Relaxed structures from a DFT study of the reaction Si-H + H2 → Si-H + H2 of one molecule with one Si-H bond in hydrogenated amorphous silicon carbide (SiC:H) with 42% H (modelled as Si40C44H60)

They can include metastable forms, forms that only their symmetry keeps from distorting, and reference structures, such as a clean host or a free molecule. Many lattices were held, and may come from another functional. Learned potentials proposed many of the starting structures, and made any amorphous part.

A cell of the film with the gas or its products, at a minimum along the reaction's path (44 C, 62 H and 40 Si atoms), relaxed in r2SCAN+rVV10:
146
Lattice="11.4474 0.0899 0.2457 0.0923 10.924 -0.1013 0.2457 -0.1011 11.2469" pbc="T T T"
C 1.951 2.499 0.119
Si 3.084 0.98 0.217
H 6.304 9.407 0.327
C 3.412 5.418 0.403
H 2.824 9.501 0.385
C 2.171 10.386 0.395
H 5.406 0.553 0.926
Si 5.181 5.877 0.901
C 8.648 8.079 0.927
C 10.612 2.062 1.006
H 7.37 2.742 1
C 9.509 5.043 0.956
Si 10.505 8.676 0.95
H 4.956 7.318 1.117
H 10.516 5.435 1.154
C 4.519 0.952 1.437
H 2.903 5.391 1.378
H 11.322 7.504 1.375
Si 9.564 0.558 1.491
Si 0.768 2.542 1.631
H 5.39 3.682 1.708
H 4.785 1.917 1.871
H 9.055 4.849 1.941
Si 1.225 10.436 1.996
H 7.14 9.997 2.111
C 10.821 10.133 2.12
H 0.704 3.9 2.238
H 4.304 0.266 2.264
H 7.267 1.078 2.348
C 5.59 4.613 2.263
H 1.974 8.175 2.319
H 6.677 4.608 2.431
H 5.479 8.179 2.578
Si 7.754 8.753 2.61
H 6.44 6.735 2.728
H 3.655 7.075 2.711
C 8.27 1.143 2.782
C 1.333 1.227 2.831
H 3.217 9.315 2.813
H 8.498 2.21 2.893
C 2.147 9.088 2.9
H 2.393 1.404 3.059
H 3.366 6.637 3.235
C 6.285 7.725 3.158
H 10.792 7.921 3.494
H 8.636 6.193 3.571
H 3.306 4.848 3.693
H 0.813 1.308 3.789
Si 10.502 9.334 3.815
H 4.49 1.942 3.929
Si 4.724 4.46 3.92
H 1.953 8.856 3.944
H 7.897 3.53 4
H 0.826 6.869 4.038
H 10.62 4.389 4.07
C 8.695 9.388 4.152
Si 8.296 0.417 4.532
H 10.575 1.486 4.543
H 5.088 9.911 4.577
C 4.625 2.728 4.678
C 8.752 6.27 4.662
Si 5.573 7.373 4.867
C 0.431 6.532 4.996
H 4.183 7.892 5.005
C 7.725 3.511 5.082
Si 10.454 5.447 5.119
H 0.95 9.977 5.143
C 5.574 5.551 5.196
C 9.847 1.362 5.35
H 2.029 2.108 5.374
Si 8.445 7.966 5.424
Si 7.41 5.274 5.528
H 1.209 5.956 5.502
C 11.375 9.684 5.501
Si 6.2 2.501 5.623
C 6.771 0.713 5.737
H 2.687 5.116 5.689
Si 5.875 9.994 5.844
Si 3.24 2.692 6.008
Si 9.229 3.012 6.078
C 6.687 8.217 6.1
H 8.216 9.953 6.247
Si 11.37 8.018 6.413
C 3.081 4.484 6.486
Si 10.322 0.026 6.599
C 10.275 4.556 6.771
Si 4.83 4.978 6.851
C 9.594 7.736 6.932
C 8.76 10.39 7.069
H 0.867 2.754 7.258
C 5.778 3.368 7.291
H 4.322 8.888 7.293
Si 7.566 0.903 7.444
H 2.468 4.614 7.377
C 7.631 5.667 7.41
C 4.843 9.847 7.377
H 1.686 6.886 7.476
H 4.081 10.605 7.514
C 8.497 2.517 7.644
C 3.444 1.857 7.727
Si 9.385 6.042 7.74
C 0.975 7.692 7.7
H 2.929 0.899 7.813
Si 6.596 7.256 7.799
H 1.586 8.583 7.899
H 4.03 7.033 7.968
Si 7.33 3.942 8.104
Si 11.474 3.915 8.088
C 4.927 6.412 8.089
H 0.423 0.631 8.215
Si 8.902 8.965 8.172
H 2.79 2.536 8.303
H 0.869 4.96 8.273
C 10.834 0.399 8.355
Si 5.121 2.177 8.594
Si 9.708 1.839 8.858
Si 5.912 9.94 8.92
H 2.111 10.116 8.934
C 6.48 0.788 8.977
H 4.874 6.013 9.111
C 7.292 8.589 9.081
H 2.731 4.238 9.392
C 9.936 6.325 9.593
Si 11.594 7.397 9.602
Si 10.217 10.08 9.614
C 10.861 3.043 9.711
H 10.429 5.367 9.837
H 3.883 0.718 10.099
H 1.102 6.455 10.126
H 5.014 9.665 10.069
Si 7.983 1.159 10.218
C 5.066 3.096 10.247
H 6.643 6.364 10.165
Si 1.317 10.272 10.184
Si 6.815 3.943 10.326
Si 0.58 1.739 10.476
C 11.442 9.033 10.512
Si 3.345 3.774 10.663
H 5.255 2.297 10.975
C 6.943 5.702 10.99
Si 7.883 9.075 10.967
C 8.964 10.671 10.989
H 3.207 6.165 11.116
C 7.979 2.758 11.216
Si 8.794 6.274 11.28
Si 9.83 3.279 11.354

A cell of the film with the gas or its products, at a minimum along the reaction's path (44 C, 62 H and 40 Si atoms), relaxed in r2SCAN+rVV10:
146
Lattice="11.5108 0.0147 0.3365 0.017 11.3964 0.351 0.337 0.3487 11.2962" pbc="T T T"
C 2.839 0.765 0.294
H 0.654 6.45 0.286
H 7.394 1.216 0.372
Si 1.075 1.438 0.455
H 10.225 3.773 0.469
H 6.603 8.023 0.535
C 3.979 3.772 0.572
H 3.017 4.296 0.559
H 8.902 6.166 0.614
C 7.997 0.466 0.932
C 11.116 0.295 1.018
Si 10.325 8.047 0.976
H 5.327 10.124 1.109
Si 9.575 1.448 1.25
H 6.885 5.347 1.43
C 9.41 6.54 1.512
H 4.288 3.642 1.614
Si 1.664 8.896 1.711
H 10.159 5.775 1.772
C 1.008 2.497 2.011
H 1.737 3.319 2.043
C 5.229 10.486 2.14
H 1.89 5.687 2.222
Si 6.702 0.136 2.297
H 4.69 6.669 2.284
Si 3.551 11.41 2.261
H 6.681 8.432 2.384
C 11.213 8.879 2.447
H 6.183 1.527 2.504
H 11.531 2.966 2.484
H 7.744 4.244 2.488
C 7.143 5.165 2.483
H 9.608 1.95 2.656
Si 2.298 7.028 2.717
H 8.267 8.968 2.793
Si 8.267 6.615 2.947
C 2.742 9.849 2.933
Si 11.003 10.658 2.881
H 6.215 4.961 3.01
H 3.751 2.24 3.103
C 4.167 7.176 3.111
C 7.457 8.297 3.144
Si 4.409 9.094 3.216
C 3.327 1.245 3.287
H 9.622 10.829 3.381
Si 1.478 1.448 3.555
H 11.391 4.949 3.822
C 0.623 11.147 4.031
H 3.815 0.85 4.186
C 1.218 7.706 4.198
Si 10.86 8.069 4.218
H 4.096 4.775 4.304
H 1.873 5.052 4.311
C 7.276 10.994 4.373
C 9.366 6.622 4.466
Si 1.79 9.672 4.503
H 8.312 11.303 4.511
H 6.654 0.216 4.703
H 0.612 3.401 4.651
Si 4.498 6.165 4.698
Si 6.908 9.185 4.735
H 8.543 3.688 4.757
H 6.449 4.761 4.936
Si 10.447 5.223 4.946
H 10.005 2.74 5.024
C 5.06 9.238 4.955
H 9.77 0.407 5.091
C 1.216 2.59 5.068
H 2.208 3.045 5.208
Si 1.584 6.188 5.211
C 9.484 3.654 5.323
C 6.259 5.744 5.383
H 4.79 8.272 5.413
H 4.511 0.326 5.824
Si 7.967 6.556 5.818
C 10.578 9.139 5.786
Si 10.994 11.016 5.775
C 3.186 6.584 6.079
C 7.554 8.297 6.288
H 5.952 5.485 6.411
C 11.474 5.905 6.416
C 2.508 9.793 6.403
Si 4.389 10.249 6.367
H 8.253 11.454 6.539
Si 0.581 2.111 6.785
H 3.414 5.847 6.865
Si 9.061 9.128 6.912
Si 11.386 7.767 7.003
Si 2.318 8.021 7.021
C 11.535 0.325 7.073
Si 9.166 3.756 7.153
C 8.426 5.51 7.391
C 8.466 10.877 7.442
H 5.38 7.126 7.534
H 8.122 2.793 7.613
Si 0.253 4.896 7.626
H 1.708 4.589 7.747
H 7.418 5.217 7.735
Si 6.373 8.204 7.746
H 3.783 0.395 7.928
C 5.487 9.839 7.879
Si 1.523 10.76 7.864
H 6.379 1.03 7.961
C 10.795 3.321 8.019
C 9.998 8.056 8.244
H 4.486 2.959 8.42
Si 6.878 11.019 8.441
Si 9.971 11.376 8.43
C 2.839 0.293 8.48
Si 2.171 2.05 8.584
Si 8.866 6.695 8.783
C 2.719 7.768 8.83
H 4.85 9.808 8.774
H 2.559 6.695 9.018
H 3.787 7.948 9.007
C 3.655 3.07 9.131
H 11.484 5.755 9.149
H 3.414 4.14 9.191
C 7.317 7.627 9.296
C 0.645 10.035 9.419
Si 10.41 9.41 9.456
C 9.927 0.864 9.687
H 6.84 3.762 9.741
Si 10.676 2.589 9.783
H 6.626 6.912 9.773
C 0.912 2.015 9.934
H 7.144 4.393 10.001
H 9.341 5.922 9.966
Si 1.692 8.678 10.107
C 7.24 10.632 10.216
H 11.491 6.966 10.498
H 4.796 10.993 10.458
Si 3.349 11.177 10.608
Si 7.702 8.873 10.654
H 5.617 1.976 10.771
H 6.385 11.004 10.783
Si 11.593 11.681 10.782
Si 4.233 2.533 10.873
C 0.507 7.537 10.928
C 9.497 9.378 11.119
Si 8.79 11.203 11.064
H 8.925 3.672 11.264
C 2.77 9.54 11.319
C 9.954 3.304 11.358
H 5.049 4.777 11.383
H 3.702 8.966 11.486

A cell of the film with the gas or its products, at a minimum along the reaction's path (44 C, 62 H and 40 Si atoms), relaxed in r2SCAN+rVV10:
146
Lattice="11.5108 0.0147 0.3365 0.017 11.3964 0.351 0.337 0.3487 11.2962" pbc="T T T"
C 2.837 0.761 0.293
H 0.645 6.452 0.28
H 7.39 1.222 0.371
Si 1.075 1.438 0.452
H 10.229 3.775 0.468
H 6.597 8.03 0.533
C 4.088 3.714 0.609
H 8.893 6.169 0.613
H 3.137 4.247 0.716
C 7.993 0.471 0.931
C 11.112 0.297 1.017
Si 10.318 8.051 0.974
H 5.323 10.125 1.108
Si 9.573 1.452 1.249
H 6.89 5.335 1.435
C 9.403 6.543 1.51
H 4.5 3.533 1.606
Si 1.658 8.895 1.71
H 10.153 5.778 1.767
C 1.009 2.498 2.007
H 1.741 3.317 2.04
C 5.226 10.486 2.139
H 1.887 5.687 2.219
Si 6.699 0.137 2.295
H 4.686 6.668 2.284
Si 3.547 11.409 2.261
H 6.674 8.428 2.383
C 11.208 8.88 2.446
H 6.179 1.527 2.505
H 11.533 2.97 2.478
H 7.744 4.241 2.506
C 7.143 5.162 2.49
H 9.606 1.953 2.655
Si 2.294 7.029 2.716
H 8.258 8.968 2.789
Si 8.264 6.617 2.947
C 2.738 9.848 2.931
Si 10.999 10.659 2.879
H 6.212 4.964 3.015
H 3.744 2.241 3.101
C 4.163 7.176 3.11
C 7.451 8.296 3.143
Si 4.405 9.094 3.215
C 3.323 1.245 3.285
H 9.618 10.831 3.38
Si 1.474 1.449 3.553
H 11.387 4.949 3.821
C 0.619 11.149 4.028
H 3.812 0.852 4.184
C 1.214 7.708 4.196
Si 10.856 8.071 4.217
H 4.093 4.776 4.305
H 1.869 5.054 4.31
C 7.272 10.995 4.371
C 9.363 6.625 4.466
Si 1.786 9.674 4.502
H 8.309 11.303 4.51
H 0.607 3.403 4.648
H 6.651 0.217 4.702
Si 4.495 6.166 4.698
Si 6.904 9.186 4.734
H 8.538 3.691 4.758
H 6.445 4.761 4.941
Si 10.443 5.225 4.945
H 10.001 2.742 5.025
C 5.056 9.239 4.953
H 9.767 0.411 5.089
C 1.212 2.592 5.065
H 2.205 3.049 5.203
Si 1.58 6.191 5.21
C 9.479 3.656 5.323
C 6.255 5.746 5.385
H 4.786 8.274 5.412
H 4.508 0.328 5.821
Si 7.964 6.558 5.818
C 10.574 9.142 5.784
Si 10.991 11.02 5.773
C 3.182 6.587 6.078
C 7.55 8.299 6.286
H 5.949 5.491 6.414
C 11.47 5.907 6.415
C 2.504 9.797 6.401
Si 4.385 10.251 6.365
H 8.25 11.458 6.536
Si 0.58 2.115 6.784
H 3.41 5.85 6.865
Si 9.058 9.131 6.91
Si 11.382 7.77 7.002
Si 2.313 8.025 7.019
C 11.532 0.329 7.071
Si 9.164 3.76 7.154
C 8.424 5.514 7.391
C 8.463 10.881 7.439
H 5.375 7.13 7.533
H 8.122 2.797 7.617
Si 0.252 4.899 7.625
H 1.707 4.591 7.742
H 7.416 5.221 7.735
Si 6.369 8.207 7.744
H 3.782 0.397 7.928
C 5.483 9.842 7.876
Si 1.52 10.764 7.863
H 6.375 1.033 7.955
C 10.794 3.325 8.019
C 9.993 8.061 8.242
H 4.471 3.025 8.436
Si 6.874 11.022 8.437
Si 9.967 11.381 8.428
C 2.838 0.297 8.48
Si 2.169 2.053 8.586
Si 8.864 6.698 8.783
C 2.712 7.772 8.827
H 4.848 9.811 8.772
H 2.554 6.699 9.012
H 3.779 7.955 9.004
H 11.486 5.759 9.147
C 3.638 3.088 9.151
H 3.366 4.148 9.245
C 7.314 7.631 9.295
C 0.64 10.039 9.417
Si 10.405 9.414 9.454
C 9.923 0.869 9.684
H 7.017 3.742 9.661
Si 10.675 2.592 9.782
H 6.623 6.915 9.772
C 0.908 2.013 9.932
H 7.03 4.389 10.034
H 9.342 5.929 9.966
Si 1.683 8.68 10.104
C 7.235 10.637 10.213
H 11.479 6.969 10.495
H 4.79 10.978 10.457
Si 3.343 11.172 10.607
H 5.613 1.916 10.719
Si 7.697 8.878 10.652
H 6.38 11.01 10.779
Si 11.588 11.684 10.78
Si 4.249 2.511 10.868
C 0.496 7.54 10.924
C 9.491 9.383 11.118
Si 8.785 11.208 11.062
H 8.927 3.681 11.262
C 2.762 9.537 11.317
C 9.954 3.308 11.358
H 5.114 4.735 11.379
H 3.693 8.961 11.482

A cell of the film after the gas was taken out (44 C, 60 H and 40 Si atoms), relaxed in r2SCAN+rVV10:
144
Lattice="11.5108 0.0147 0.3365 0.017 11.3964 0.351 0.337 0.3487 11.2962" pbc="T T T"
C 2.846 0.764 0.288
H 0.644 6.453 0.282
H 7.387 1.214 0.373
Si 1.08 1.441 0.448
H 10.176 3.793 0.452
H 6.596 8.033 0.536
C 4.155 3.704 0.59
H 8.896 6.167 0.62
H 3.23 4.285 0.674
C 7.994 0.467 0.932
C 11.115 0.303 1.016
Si 10.317 8.051 0.976
H 5.325 10.123 1.109
Si 9.57 1.455 1.244
H 6.882 5.346 1.44
C 9.405 6.543 1.517
H 4.54 3.516 1.597
Si 1.657 8.897 1.71
H 10.156 5.78 1.775
C 1.019 2.504 2.001
H 1.759 3.317 2.031
C 5.227 10.485 2.14
H 1.89 5.687 2.218
Si 6.701 0.134 2.297
H 4.685 6.668 2.285
Si 3.55 11.41 2.259
H 6.674 8.428 2.386
C 11.207 8.883 2.447
H 6.181 1.525 2.505
H 11.546 2.984 2.469
H 7.741 4.243 2.498
C 7.141 5.164 2.492
H 9.608 1.965 2.647
Si 2.293 7.03 2.716
H 8.259 8.968 2.793
C 2.737 9.85 2.931
Si 10.999 10.663 2.878
H 6.213 4.962 3.02
Si 8.263 6.616 2.953
H 3.748 2.241 3.1
C 4.162 7.177 3.111
C 7.451 8.296 3.146
Si 4.404 9.094 3.216
C 3.325 1.246 3.284
H 9.618 10.839 3.378
Si 1.476 1.452 3.55
H 11.379 4.944 3.826
C 0.618 11.152 4.028
H 3.813 0.851 4.183
C 1.212 7.708 4.196
Si 10.854 8.072 4.219
H 4.09 4.776 4.304
H 1.864 5.055 4.309
C 7.272 10.993 4.374
C 9.359 6.623 4.473
Si 1.785 9.676 4.501
H 8.308 11.302 4.514
H 0.6 3.401 4.645
H 6.65 0.216 4.704
Si 4.492 6.166 4.699
Si 6.902 9.184 4.737
H 8.529 3.692 4.767
H 6.441 4.761 4.943
H 9.99 2.741 5.032
Si 10.437 5.223 4.951
C 5.054 9.239 4.954
H 9.767 0.412 5.09
C 1.21 2.594 5.063
H 2.2 3.055 5.2
Si 1.577 6.191 5.21
C 9.47 3.656 5.332
C 6.251 5.744 5.389
H 4.783 8.273 5.413
H 4.507 0.327 5.821
Si 7.958 6.555 5.825
C 10.572 9.143 5.785
Si 10.99 11.021 5.773
C 3.178 6.587 6.078
C 7.548 8.298 6.29
H 5.941 5.487 6.416
C 11.468 5.907 6.418
C 2.503 9.797 6.401
Si 4.384 10.251 6.366
H 8.249 11.457 6.537
Si 0.579 2.115 6.782
H 3.406 5.85 6.865
Si 9.056 9.131 6.912
Si 11.38 7.77 7.002
Si 2.311 8.025 7.019
C 11.531 0.329 7.071
Si 9.159 3.758 7.164
C 8.416 5.511 7.403
C 8.462 10.88 7.44
H 5.373 7.129 7.537
H 8.119 2.799 7.641
Si 0.249 4.9 7.627
H 1.704 4.595 7.748
Si 6.366 8.207 7.748
H 7.407 5.217 7.752
H 3.781 0.398 7.926
C 5.481 9.841 7.878
Si 1.519 10.765 7.862
H 6.372 1.032 7.953
C 10.794 3.324 8.018
C 9.992 8.059 8.243
H 4.467 3.032 8.427
Si 6.872 11.023 8.437
Si 9.967 11.379 8.427
C 2.837 0.298 8.479
Si 2.169 2.055 8.583
Si 8.861 6.7 8.79
C 2.709 7.771 8.827
H 4.845 9.812 8.773
H 2.548 6.698 9.01
H 3.777 7.95 9.005
C 3.637 3.091 9.145
H 11.477 5.758 9.15
H 3.362 4.149 9.245
C 7.31 7.631 9.299
C 0.64 10.039 9.417
Si 10.405 9.413 9.454
C 9.924 0.865 9.684
Si 10.673 2.59 9.778
H 6.624 6.912 9.777
C 0.908 2.016 9.93
H 9.338 5.932 9.974
Si 1.682 8.679 10.104
C 7.235 10.638 10.214
H 11.477 6.969 10.498
H 4.789 10.969 10.454
Si 3.345 11.171 10.605
H 5.626 1.907 10.676
Si 7.695 8.879 10.654
H 6.382 11.014 10.78
Si 11.589 11.684 10.78
Si 4.266 2.505 10.854
C 0.495 7.54 10.925
C 9.491 9.381 11.118
Si 8.786 11.206 11.062
H 8.892 3.649 11.229
C 9.93 3.306 11.342
C 2.76 9.537 11.317
H 5.226 4.682 11.365
H 3.691 8.962 11.483

A cell of the film with the gas or its products, at a minimum along the reaction's path (44 C, 62 H and 40 Si atoms), relaxed in r2SCAN+rVV10:
146
Lattice="10.943 0.0954 0.0464 0.0958 11.2304 -0.11 0.0471 -0.1086 11.5707" pbc="T T T"
H 4.699 2.12 0.016
Si 9.586 3.146 0.045
H 0.714 7.352 0.035
C 7.853 3.986 0.079
Si 8.357 5.78 0.06
H 7.123 7.921 0.125
H 7.875 10.913 0.053
H 3.039 1.1 0.189
C 6.847 6.863 0.236
H 5.579 11.034 0.256
Si 3.995 4.371 0.394
H 10.04 9.706 0.415
C 10.826 10.453 0.577
Si 1.557 9.54 0.72
C 1.361 7.694 0.847
Si 3.039 6.897 0.859
H 2.753 3.863 1.053
H 10.57 5.962 1.088
C 4.455 8.088 1.177
C 6.975 1.815 1.524
C 9.555 5.937 1.497
H 10.578 11.022 1.484
H 6.024 1.274 1.628
Si 6.896 3.732 1.699
C 5.314 4.841 1.688
Si 5.794 6.77 1.747
H 0.319 2.887 1.805
C 10.163 3 1.827
H 0.878 7.412 1.785
H 2.968 5.961 2.017
H 9.396 6.903 1.975
H 2.867 11.207 1.973
H 8.002 9.895 2.05
C 2.479 10.205 2.2
H 9.816 2.095 2.343
H 7.58 1.442 2.366
H 7.337 9.971 2.382
H 4.83 4.546 2.628
Si 9.533 4.533 2.737
Si 3.842 9.017 2.66
H 10.157 8.543 2.757
H 7.638 7.655 3.038
H 1.815 10.319 3.066
C 7.765 4.255 3.32
H 4.635 1.121 3.411
C 6.686 7.222 3.388
H 3.145 7.895 3.391
C 10.383 8.224 3.779
H 9.312 0.188 3.854
H 10.466 4.821 3.866
H 10.188 7.157 3.884
H 0.521 8.274 3.882
C 4.974 9.704 3.93
H 7.801 3.354 3.961
H 4.605 5.607 4.014
H 0.142 10.9 3.997
H 2.131 1.444 4.148
H 5.307 2.781 4.33
H 7.508 0.457 4.428
Si 6.999 5.671 4.374
Si 5.079 0.244 4.522
C 10.095 11.048 4.514
Si 6.192 8.536 4.699
C 5.175 5.395 4.928
Si 9.584 9.333 5.03
H 2.637 3.719 5.091
C 6.767 0.649 5.211
H 9.23 5.828 5.252
H 2.45 9.059 5.307
H 2.893 6.67 5.397
H 6.838 1.709 5.462
Si 4.955 3.647 5.473
C 7.757 9.162 5.527
Si 3.857 9.53 5.475
Si 2.482 1.426 5.599
H 9.797 2.322 5.634
C 8.274 5.982 5.773
C 3.814 0.161 5.929
H 0.967 5.797 5.86
C 3.117 3.208 5.956
Si 10.128 0.947 6.101
H 0.267 4.204 6.109
Si 4.2 6.504 6.099
H 1.297 10.871 6.127
C 4.984 8.184 6.244
C 1.023 0.694 6.538
Si 7.391 10.774 6.535
C 0.794 5.022 6.615
Si 8.393 7.751 6.65
C 10.086 8.693 6.736
C 6.24 3.688 6.839
H 11.028 8.139 6.781
Si 7.913 4.585 7.071
H 6.473 2.683 7.202
Si 2.399 4.356 7.329
H 9.979 3.123 7.437
H 0.123 5.423 7.383
C 8.926 0.315 7.474
H 5.281 1.655 7.531
Si 4.5 0.425 7.617
C 3.794 5.593 7.692
C 5.957 10.423 7.839
C 9.079 3.326 8.025
H 1.354 7.132 8.013
Si 5.715 8.523 7.968
H 2.789 9.458 8.065
Si 9.905 10.016 8.116
Si 5.109 4.334 8.206
C 7.443 7.793 8.278
Si 1.349 0.676 8.368
H 9.469 3.937 8.847
Si 7.705 5.997 8.828
Si 8.654 1.654 8.876
H 0.508 1.786 8.854
C 3.198 0.893 8.954
C 1.664 7.343 9.041
C 0.496 10.452 9.035
C 2.13 3.718 9.088
Si 3.388 6.6 9.245
Si 1.862 9.189 9.231
H 1.202 3.189 9.277
Si 3.715 2.737 9.359
Si 8.171 9.184 9.436
C 6.255 4.963 9.517
C 4.827 7.804 9.511
Si 6.531 10.934 9.529
H 2.085 4.62 9.708
H 0.932 6.872 9.701
C 7.01 1.52 9.803
H 9.989 5.388 9.754
C 9.178 6.079 9.988
H 9.596 7.089 9.969
Si 6.515 3.308 10.422
Si 5.554 6.339 10.524
C 9.512 1.452 10.638
Si 3.437 0.072 10.655
Si 10.911 0.257 10.803
H 8.612 8.685 10.762
C 2.704 9.642 10.8
C 5.259 10.59 10.848
H 1.183 0.987 11.023
C 4.746 2.904 10.955
H 10.618 3.961 10.995
C 3.764 5.825 10.972
Si 4.448 8.902 11.022
Si 7.849 1.029 11.462

A cell of the film with the gas or its products, at a minimum along the reaction's path (44 C, 62 H and 40 Si atoms), relaxed in r2SCAN+rVV10:
146
Lattice="10.943 0.0954 0.0464 0.0958 11.2304 -0.11 0.0471 -0.1086 11.5707" pbc="T T T"
H 4.745 2.082 0.02
Si 9.639 3.081 0.042
H 0.774 7.302 0.02
C 7.91 3.928 0.071
Si 8.419 5.721 0.051
H 7.193 7.868 0.117
H 7.93 10.847 0.112
H 3.101 1.043 0.19
C 6.912 6.811 0.224
Si 4.049 4.341 0.348
H 5.638 10.974 0.251
H 10.097 9.652 0.437
C 10.888 10.396 0.586
Si 1.619 9.484 0.717
Si 3.101 6.847 0.839
C 1.421 7.638 0.835
H 2.752 3.882 0.916
H 10.636 5.886 1.071
C 4.516 8.035 1.165
C 7.017 1.764 1.523
C 9.622 5.872 1.484
H 10.651 10.97 1.492
H 6.059 1.231 1.613
Si 6.945 3.682 1.688
C 5.36 4.792 1.665
Si 5.852 6.718 1.73
H 0.371 2.811 1.803
C 10.215 2.934 1.824
H 0.939 7.349 1.771
H 3.029 5.902 1.991
H 9.477 6.842 1.96
H 2.929 11.153 1.967
C 2.543 10.15 2.194
H 9.86 2.033 2.341
H 7.607 1.385 2.373
H 3.05 3.075 2.622
H 4.873 4.498 2.602
Si 3.905 8.962 2.65
Si 9.591 4.473 2.727
H 10.201 8.496 2.747
H 3.406 2.559 3.026
H 7.699 7.615 3.016
H 1.881 10.263 3.061
C 7.82 4.203 3.306
H 4.7 1.056 3.418
C 6.749 7.174 3.371
H 3.206 7.838 3.376
C 10.44 8.174 3.765
H 9.382 0.139 3.855
H 7.849 3.303 3.947
H 10.522 4.759 3.859
H 10.243 7.107 3.871
H 0.579 8.221 3.857
C 5.032 9.646 3.925
H 4.667 5.542 3.997
H 0.21 10.85 4.001
H 2.149 1.327 4.181
H 5.389 2.716 4.329
H 7.566 0.394 4.423
Si 7.063 5.62 4.359
Si 5.141 0.18 4.529
C 10.162 10.996 4.515
Si 6.256 8.483 4.687
C 5.238 5.334 4.911
Si 9.65 9.279 5.025
H 2.695 3.641 5.083
C 6.829 0.588 5.21
H 9.292 5.771 5.24
H 2.513 8.995 5.301
H 2.96 6.615 5.382
H 6.901 1.649 5.458
Si 5.021 3.587 5.463
C 7.821 9.106 5.519
Si 3.92 9.465 5.471
Si 2.537 1.35 5.616
H 9.866 2.268 5.642
H 1.032 5.73 5.84
C 8.336 5.924 5.762
C 3.877 0.092 5.936
C 3.18 3.138 5.948
Si 10.191 0.89 6.106
H 0.331 4.139 6.099
Si 4.266 6.445 6.083
C 5.052 8.124 6.234
H 1.352 10.807 6.151
Si 7.456 10.716 6.532
C 1.079 0.631 6.559
C 0.86 4.96 6.6
Si 8.459 7.693 6.641
H 0.15 7.988 6.727
C 10.151 8.637 6.729
C 6.304 3.63 6.83
Si 7.977 4.525 7.061
H 6.535 2.625 7.192
Si 2.465 4.296 7.316
H 0.191 5.366 7.366
C 8.987 0.256 7.473
H 5.339 1.597 7.529
H 10.045 3.066 7.453
Si 4.563 0.364 7.619
C 3.86 5.535 7.675
C 6.025 10.366 7.834
C 9.136 3.265 8.03
H 1.419 7.085 7.996
Si 5.784 8.468 7.956
H 2.845 9.411 8.059
Si 9.967 9.957 8.113
Si 5.173 4.277 8.195
C 7.511 7.736 8.269
Si 1.406 0.618 8.383
Si 7.772 5.938 8.817
Si 8.713 1.59 8.88
H 0.57 1.729 8.874
H 9.512 3.878 8.856
C 3.259 0.836 8.954
C 1.73 7.29 9.024
C 0.552 10.392 9.043
C 2.195 3.665 9.076
Si 3.457 6.554 9.222
Si 1.921 9.134 9.227
Si 3.777 2.681 9.348
H 1.265 3.14 9.269
Si 8.237 9.124 9.432
C 6.32 4.907 9.506
C 4.895 7.758 9.492
Si 6.592 10.874 9.527
H 2.155 4.57 9.694
H 10.055 5.326 9.747
H 1.003 6.808 9.683
C 7.069 1.455 9.807
C 9.243 6.018 9.979
H 9.662 7.027 9.963
Si 6.575 3.25 10.415
Si 5.623 6.295 10.504
C 9.563 1.382 10.644
Si 3.499 0.017 10.654
Si 10.967 0.194 10.81
H 8.687 8.622 10.753
C 2.765 9.586 10.795
C 5.319 10.534 10.843
C 4.803 2.854 10.942
C 3.835 5.793 10.944
H 1.238 0.928 11.029
H 10.674 3.889 10.989
Si 4.509 8.848 11.01
Si 7.901 0.96 11.473
